Relaxed structures: I41/amd Sn(101) on Im-3m K(110)

2 cells of Sn(101) on 2 of K(110), with [11-1] along [1-1-1]; the film is strained by +4.5% and −1.9% in the plane and −0.8% along its normal. The learned potential PET-MAD placed the film on the substrate, for up to three pairs of terminations. DFT then relaxed up to 6 Å on each side of the interface, with the rest of the substrate held and the rest of the film rigid, and the same atoms of each slab alone.

The interface (K8Sn20), relaxed in r2SCAN+rVV10:
28
Lattice="4.5934 0 0 1.5311 8.6614 0 0 0 38.4" pbc="T T F"
K 1.532 2.164 6.522
K 4.595 6.495 6.522
K 0 0 10.266
K 3.062 4.331 10.266
K 4.291 6.486 13.94
K 1.825 2.216 14.054
K 4.686 4.167 17.849
K 5.863 8.478 17.788
Sn 2.596 2.333 20.071
Sn 3.5 6.776 20.14
Sn 1.307 4.971 21.015
Sn 0.415 0.636 21.087
Sn 3.817 3.321 22.795
Sn 4.568 7.634 22.881
Sn 1.523 1.468 23.8
Sn 2.258 5.771 23.783
Sn 5.073 4.274 25.768
Sn 5.839 8.604 25.768
Sn 2.762 2.428 26.582
Sn 3.527 6.759 26.582
Sn 0.997 0.901 28.563
Sn 1.762 5.232 28.563
Sn 4.039 3.373 29.351
Sn 4.805 7.703 29.351
Sn 2.164 1.831 31.262
Sn 2.93 6.162 31.262
Sn 4.508 0.039 31.95
Sn 5.274 4.37 31.95

The strained slab of I41/amd Sn(101) alone (Sn20), relaxed in r2SCAN+rVV10:
20
Lattice="4.5934 0 0 1.5311 8.6614 0 0 0 25.6" pbc="T T F"
Sn 2.65 2.294 6.99
Sn 3.418 6.624 6.98
Sn 0.413 0.501 7.57
Sn 1.18 4.836 7.573
Sn 3.938 3.332 9.567
Sn 4.702 7.66 9.562
Sn 1.586 1.435 10.339
Sn 2.35 5.767 10.343
Sn 5.157 4.289 12.383
Sn 5.922 8.62 12.383
Sn 2.845 2.443 13.197
Sn 3.611 6.774 13.197
Sn 1.081 0.917 15.178
Sn 1.846 5.248 15.178
Sn 4.123 3.388 15.966
Sn 4.888 7.719 15.966
Sn 2.248 1.847 17.877
Sn 3.013 6.178 17.877
Sn 4.592 0.054 18.566
Sn 5.357 4.385 18.566
